Relaxed structures: Fm-3m Ag(111) on Pmn21 WTe2(001)

19 cells of Ag(111) on 6 of WTe2(001), with [5-3-2] along [310]; the film is strained by −0.2% and −3.7% in the plane and +1.8% along its normal. The learned potential PET-MAD placed the film on the substrate, for up to three pairs of terminations. DFT then relaxed up to 6 Å on each side of the interface, with the rest of the substrate held and the rest of the film rigid, and the same atoms of each slab alone.

The strained slab of Fm-3m Ag(111) alone (Ag95), relaxed in r2SCAN+rVV10:
95
Lattice="10.4899 6.2794 0 -10.4899 6.2794 0 0 0 23.04" pbc="T T F"
Ag 0.226 1.248 6.728
Ag -4.191 3.23 6.727
Ag -1.431 3.56 6.728
Ag 1.33 3.891 6.728
Ag 4.09 4.222 6.727
Ag 6.851 4.552 6.727
Ag -8.607 5.212 6.728
Ag -5.848 5.544 6.727
Ag -3.088 5.873 6.727
Ag -0.326 6.205 6.727
Ag 2.435 6.534 6.727
Ag 5.195 6.866 6.728
Ag 7.956 7.195 6.727
Ag -7.503 7.857 6.728
Ag -4.742 8.187 6.728
Ag -1.983 8.516 6.726
Ag 0.778 8.849 6.727
Ag 3.538 9.178 6.727
Ag -0.878 11.162 6.727
Ag -1.256 1.941 9.135
Ag 1.506 2.271 9.135
Ag 4.265 2.602 9.134
Ag -5.673 3.923 9.135
Ag -2.913 4.254 9.134
Ag -0.152 4.585 9.135
Ag 2.609 4.915 9.134
Ag 5.37 5.246 9.134
Ag 8.13 5.576 9.133
Ag -7.329 6.237 9.134
Ag -4.569 6.567 9.135
Ag -1.807 6.897 9.134
Ag 0.953 7.228 9.134
Ag 3.712 7.558 9.134
Ag 6.473 7.889 9.134
Ag -3.464 9.213 9.133
Ag -0.704 9.543 9.134
Ag 2.057 9.873 9.135
Ag 0.4 12.186 9.134
Ag -2.742 2.64 11.519
Ag 0.018 2.97 11.519
Ag 2.779 3.301 11.519
Ag 5.539 3.631 11.519
Ag -7.159 4.623 11.519
Ag -4.399 4.953 11.519
Ag -1.638 5.284 11.519
Ag 1.122 5.614 11.519
Ag 3.883 5.945 11.519
Ag 6.644 6.275 11.519
Ag 9.404 6.606 11.519
Ag -8.815 6.936 11.519
Ag -6.055 7.267 11.519
Ag -3.294 7.597 11.519
Ag -0.534 7.928 11.519
Ag 2.227 8.258 11.519
Ag 4.987 8.589 11.519
Ag -2.19 10.241 11.519
Ag 0.57 10.572 11.519
Ag 0.188 1.352 13.902
Ag -4.229 3.335 13.902
Ag -1.468 3.665 13.902
Ag 1.292 3.996 13.902
Ag 4.053 4.326 13.902
Ag 6.813 4.657 13.902
Ag -8.646 5.318 13.902
Ag -5.885 5.648 13.902
Ag -3.125 5.979 13.902
Ag -0.364 6.309 13.902
Ag 2.396 6.64 13.902
Ag 5.157 6.97 13.902
Ag 7.917 7.301 13.902
Ag -7.542 7.962 13.902
Ag -4.781 8.292 13.902
Ag -2.021 8.623 13.902
Ag 0.74 8.953 13.902
Ag 3.501 9.284 13.902
Ag -0.916 11.267 13.902
Ag -1.297 2.042 16.314
Ag 1.464 2.372 16.314
Ag 4.224 2.703 16.314
Ag -5.713 4.025 16.314
Ag -2.953 4.355 16.314
Ag -0.192 4.686 16.314
Ag 2.568 5.016 16.314
Ag 5.329 5.347 16.314
Ag 8.089 5.677 16.314
Ag -7.37 6.338 16.314
Ag -4.609 6.669 16.314
Ag -1.849 6.999 16.314
Ag 0.912 7.33 16.314
Ag 3.672 7.66 16.314
Ag 6.433 7.991 16.314
Ag -3.505 9.313 16.314
Ag -0.745 9.643 16.314
Ag 2.016 9.974 16.314
Ag 0.36 12.287 16.314
